Relaxed structures: Fm-3m KF(100) on P2/c InNbO4(110)

6 cells of KF(100) on 2 of InNbO4(110), with [001] along [001]; the film is strained by −2.3% and −4.8% in the plane and +1.4% along its normal. The learned potential PET-MAD placed the film on the substrate, for up to three pairs of terminations. DFT then relaxed up to 6 Å on each side of the interface, with the rest of the substrate held and the rest of the film rigid, and the same atoms of each slab alone.

The interface (42 F, 20 In, 42 K, 20 Nb and 80 O atoms), relaxed in r2SCAN+rVV10:
204
Lattice="5.1463 0 0 -0.1733 15.0936 0 0 0 50.4" pbc="T T F"
O 1.282 1.048 6.64
O 1.195 8.595 6.64
O 1.757 4.556 6.697
O 1.67 12.103 6.697
In 1.54 6.582 7.27
In 1.453 14.129 7.27
Nb 1.272 2.817 7.35
Nb 1.185 10.364 7.35
O 4.702 3.191 7.753
O 4.615 10.738 7.753
O 3.398 7.212 7.893
O 3.311 14.758 7.893
O 2.146 2.551 8.981
O 2.06 10.098 8.981
O 0.525 6.237 9.072
O 0.439 13.784 9.072
Nb 4.002 7.186 9.615
Nb 3.915 14.733 9.615
In 3.981 3.42 9.69
In 3.894 10.967 9.69
O 4.817 1.367 9.872
O 3.052 5.285 9.897
O 4.73 8.914 9.872
O 2.966 12.832 9.897
O 2.441 0.002 10.686
O 2.354 7.548 10.686
O 0.628 3.933 10.753
O 0.541 11.48 10.753
In 1.429 1.82 10.977
Nb 1.42 5.631 10.963
In 1.343 9.367 10.977
Nb 1.334 13.178 10.963
O 4.949 6.615 11.482
O 4.862 14.162 11.482
O 3.192 2.847 11.645
O 3.105 10.394 11.645
O 2.173 5.521 12.685
O 2.087 13.068 12.685
O 0.463 1.754 12.838
O 0.376 9.301 12.838
In 3.946 6.555 13.341
In 3.86 14.102 13.341
Nb 3.99 2.767 13.353
Nb 3.903 10.314 13.353
O 3.036 0.854 13.593
O 4.746 4.478 13.559
O 2.949 8.401 13.593
O 4.66 12.025 13.559
O 2.37 3.097 14.44
O 2.284 10.644 14.44
O 0.573 7.02 14.474
O 0.487 14.567 14.474
Nb 1.416 1.184 14.68
In 1.373 4.943 14.693
Nb 1.33 8.731 14.68
In 1.287 12.49 14.693
O 4.943 2.197 15.195
O 4.857 9.744 15.195
O 3.146 5.977 15.348
O 3.06 13.524 15.348
O 2.173 1.089 16.4
O 2.087 8.636 16.4
O 0.376 4.869 16.554
O 0.29 12.416 16.554
In 3.946 2.123 17.056
Nb 3.903 5.882 17.069
In 3.86 9.67 17.056
Nb 3.816 13.429 17.069
O 4.746 0.046 17.275
O 2.949 3.969 17.308
O 4.66 7.593 17.275
O 2.863 11.516 17.308
O 0.573 2.589 18.189
O 2.284 6.212 18.156
O 0.487 10.135 18.189
O 2.197 13.759 18.156
In 1.373 0.511 18.408
Nb 1.33 4.299 18.395
In 1.287 8.058 18.408
Nb 1.243 11.846 18.395
O 4.857 5.312 18.91
O 4.77 12.859 18.91
O 3.146 1.545 19.064
O 3.06 9.092 19.064
O 2.134 4.236 20.088
O 2.034 11.755 20.088
O 0.321 0.436 20.284
O 0.313 7.98 20.299
In 3.776 12.825 20.749
Nb 3.858 1.427 20.814
In 3.925 5.272 20.772
Nb 3.843 8.969 20.771
O 4.678 3.12 20.998
O 4.611 10.673 20.97
O 2.914 7.086 21.087
O 2.72 14.621 21.059
O 2.222 1.773 21.872
O 2.223 9.331 21.861
O 0.38 13.243 21.889
In 1.346 3.664 22.027
O 0.524 5.743 21.951
In 1.238 11.18 22.042
Nb 1.318 7.455 22.225
Nb 1.072 14.979 22.158
O 4.699 0.794 22.729
O 3.16 4.585 22.68
O 4.807 8.422 22.733
O 3.048 12.102 22.674
O 2.008 7.471 23.931
O 1.632 14.937 23.901
O 0.674 3.768 23.98
O 0.56 11.396 23.997
Nb 4.09 4.242 24.268
Nb 3.957 11.818 24.281
In 3.604 0.514 24.596
In 3.913 8.072 24.589
O 3.449 2.634 24.995
O 4.094 5.897 25.126
O 3.419 10.191 25.052
O 3.876 13.495 25.122
F 4.762 8.189 26.53
F 3.024 0.524 26.694
K 2.212 8.163 27.407
K 0.358 0.537 27.483
K 2.595 3.154 27.493
K 4.977 10.678 27.542
K 2.566 13.094 27.526
K 5.028 5.617 27.61
F 0.035 3.058 27.793
F 2.438 5.7 27.887
F 2.386 10.589 27.93
F 0.017 13.169 27.914
F 0.124 0.58 30.24
F 2.429 8.124 30.247
K 0.018 3.115 30.341
F 2.592 3.053 30.329
K 2.693 0.578 30.397
K 2.497 5.586 30.389
F 5.067 5.648 30.364
K 5.007 8.125 30.426
F 5.017 10.59 30.352
K 2.447 10.67 30.405
K -0.068 13.125 30.4
F 2.51 13.203 30.369
K 0.027 0.579 33.044
F 2.6 0.579 33.044
F -0.002 3.095 33.044
K 2.571 3.095 33.044
K -0.031 5.61 33.044
F 2.542 5.61 33.044
F -0.06 8.126 33.044
K 2.514 8.126 33.044
K -0.088 10.641 33.044
F 2.485 10.641 33.044
F -0.117 13.157 33.044
K 2.456 13.157 33.044
F 0.027 0.579 35.719
K 2.6 0.579 35.719
K -0.002 3.095 35.719
F 2.571 3.095 35.719
F -0.031 5.61 35.719
K 2.542 5.61 35.719
K -0.06 8.126 35.719
F 2.514 8.126 35.719
F -0.088 10.641 35.719
K 2.485 10.641 35.719
K -0.117 13.157 35.719
F 2.456 13.157 35.719
K 0.027 0.579 38.395
F 2.6 0.579 38.395
F -0.002 3.095 38.395
K 2.571 3.095 38.395
K -0.031 5.61 38.395
F 2.542 5.61 38.395
F -0.06 8.126 38.395
K 2.514 8.126 38.395
K -0.088 10.641 38.395
F 2.485 10.641 38.395
F -0.117 13.157 38.395
K 2.456 13.157 38.395
F 0.033 0.587 41.081
K 2.609 0.586 41.075
K 0.007 3.101 41.075
F 2.577 3.103 41.081
F -0.025 5.618 41.081
K 2.551 5.617 41.075
K -0.051 8.132 41.075
F 2.52 8.134 41.081
F -0.083 10.649 41.081
K 2.493 10.648 41.075
K -0.109 13.164 41.075
F 2.462 13.165 41.081
F 2.599 0.579 43.734
F -0.003 3.094 43.734
F 2.541 5.61 43.734
F -0.061 8.125 43.734
F 2.483 10.641 43.734
F -0.119 13.157 43.734
K 0.026 0.578 43.757
K 2.571 3.094 43.757
K -0.031 5.61 43.757
K 2.513 8.125 43.757
K -0.089 10.641 43.757
K 2.455 13.156 43.757

The strained slab of Fm-3m KF(100) alone (42 F and 42 K atoms), relaxed in r2SCAN+rVV10:
84
Lattice="5.1463 0 0 -0.1733 15.0936 0 0 0 30.24" pbc="T T F"
K 0.013 0.575 7.079
F 2.585 0.575 7.106
F -0.02 3.092 7.116
K 2.553 3.092 7.107
K -0.044 5.608 7.069
F 2.528 5.606 7.104
F -0.069 8.122 7.105
K 2.505 8.124 7.081
K -0.094 10.64 7.087
F 2.478 10.637 7.109
F -0.125 13.154 7.108
K 2.448 13.154 7.081
F 0.019 0.578 9.77
K 2.593 0.578 9.78
K -0.013 3.092 9.782
F 2.563 3.095 9.777
F -0.037 5.608 9.767
K 2.536 5.609 9.78
K -0.066 8.12 9.78
F 2.507 8.127 9.769
F -0.093 10.639 9.772
K 2.483 10.639 9.78
K -0.124 13.155 9.78
F 2.451 13.159 9.77
K 0.024 0.579 12.457
F 2.597 0.579 12.457
F -0.005 3.094 12.457
K 2.568 3.094 12.457
K -0.034 5.61 12.457
F 2.539 5.61 12.457
F -0.063 8.125 12.457
K 2.51 8.125 12.457
K -0.092 10.641 12.457
F 2.481 10.641 12.457
F -0.121 13.157 12.457
K 2.452 13.157 12.457
F 0.024 0.579 15.133
K 2.597 0.579 15.133
K -0.005 3.094 15.133
F 2.568 3.094 15.133
F -0.034 5.61 15.133
K 2.539 5.61 15.133
K -0.063 8.125 15.133
F 2.51 8.125 15.133
F -0.092 10.641 15.133
K 2.481 10.641 15.133
K -0.121 13.157 15.133
F 2.452 13.157 15.133
K 0.024 0.579 17.809
F 2.597 0.579 17.809
F -0.005 3.094 17.809
K 2.568 3.094 17.809
K -0.034 5.61 17.809
F 2.539 5.61 17.809
F -0.063 8.125 17.809
K 2.51 8.125 17.809
K -0.092 10.641 17.809
F 2.481 10.641 17.809
F -0.121 13.157 17.809
K 2.452 13.157 17.809
F 0.03 0.587 20.494
K 2.606 0.585 20.488
K 0.003 3.101 20.488
F 2.574 3.102 20.494
F -0.028 5.618 20.494
K 2.548 5.616 20.488
K -0.054 8.132 20.488
F 2.516 8.133 20.494
F -0.086 10.649 20.494
K 2.49 10.648 20.488
K -0.112 13.163 20.488
F 2.458 13.165 20.494
F 2.595 0.578 23.148
F -0.007 3.094 23.148
F 2.538 5.609 23.148
F -0.065 8.125 23.148
F 2.48 10.641 23.148
F -0.122 13.156 23.148
K 0.023 0.578 23.171
K 2.567 3.094 23.171
K -0.035 5.609 23.171
K 2.51 8.125 23.171
K -0.093 10.64 23.171
K 2.452 13.156 23.171
